Relaxed point defects in PtAs (P-3m1)

Each is one defect in a periodic cell, named by the atoms that it adds and removes. Nearby atoms may have rearranged, and its site needn't be the most stable one. Unless it was free, the lattice is the bulk crystal's, which may come from another functional.

One interstitial Si atom (As36Pt36Si), relaxed in r2SCAN with the lattice free:
73
Lattice="-5.7909 -10.0301 0 -5.7909 10.0301 0 0 -26.7469 -12.1454" pbc="T T T"
Pt -3.853 -31.14 -11.384
Pt -5.731 -27.887 -11.384
Pt -1.975 -27.887 -11.384
Pt -5.826 -34.519 -11.318
Pt -7.711 -31.198 -11.331
Pt -9.644 -27.906 -11.318
Pt -7.671 -24.489 -11.318
Pt -3.853 -24.516 -11.331
Pt -5.786 -21.168 -11.331
Si -9.644 -25.628 -10.811
As -5.791 -30.09 -10.381
As -3.853 -26.734 -10.381
As -5.734 -23.371 -10.351
As -1.971 -23.371 -10.351
As -7.706 -20.06 -10.381
As -3.853 -20.112 -10.351
As -7.537 -26.844 -10.248
As -9.644 -23.195 -10.248
As -5.959 -16.814 -10.248
As -7.719 -20.052 -7.861
As -9.644 -16.719 -7.861
As -5.777 -10.022 -7.861
As -5.777 -23.395 -7.847
As -3.853 -20.063 -7.847
As -5.81 -16.728 -7.77
As -1.895 -16.728 -7.77
As -7.72 -13.365 -7.847
As -3.853 -13.337 -7.77
Pt -5.784 -18.966 -6.884
Pt -7.736 -15.586 -6.884
Pt -3.853 -15.598 -6.918
Pt -9.644 -12.254 -6.897
Pt -5.805 -12.241 -6.884
Pt -1.901 -12.241 -6.884
Pt -7.712 -8.936 -6.884
Pt -3.853 -8.911 -6.903
Pt -5.761 -5.556 -6.884
Pt -7.712 -17.825 -5.254
Pt -3.853 -17.819 -5.254
Pt -5.777 -14.487 -5.254
Pt -1.929 -14.487 -5.254
Pt -3.853 -11.142 -5.254
Pt -5.785 -7.795 -5.254
Pt -5.767 -21.179 -5.239
Pt -9.644 -14.465 -5.239
Pt -7.729 -11.149 -5.239
As -5.784 -16.712 -4.292
As -7.701 -13.376 -4.299
As -3.853 -13.368 -4.292
As -9.644 -10.01 -4.299
As -5.792 -10.03 -4.326
As -1.914 -10.03 -4.326
As -7.713 -6.682 -4.292
As -3.853 -6.672 -4.326
As -5.796 -3.346 -4.299
As -5.821 -10.047 -1.828
As -7.721 -6.677 -1.782
As -3.853 -6.638 -1.828
As -9.644 -3.348 -1.782
As -5.802 -3.35 -1.791
As -1.903 -3.35 -1.791
As -7.676 -0.017 -1.828
As -3.853 0.027 -1.791
As -5.775 3.353 -1.782
Pt -9.644 1.119 -0.975
Pt -3.853 -2.224 -0.89
Pt -5.789 -5.572 -0.83
Pt -7.72 -2.227 -0.83
Pt -5.784 1.127 -0.83
Pt -1.922 1.127 -0.83
Pt -7.708 4.458 -0.83
Pt -3.853 4.463 -0.826
Pt -5.776 7.803 -0.83
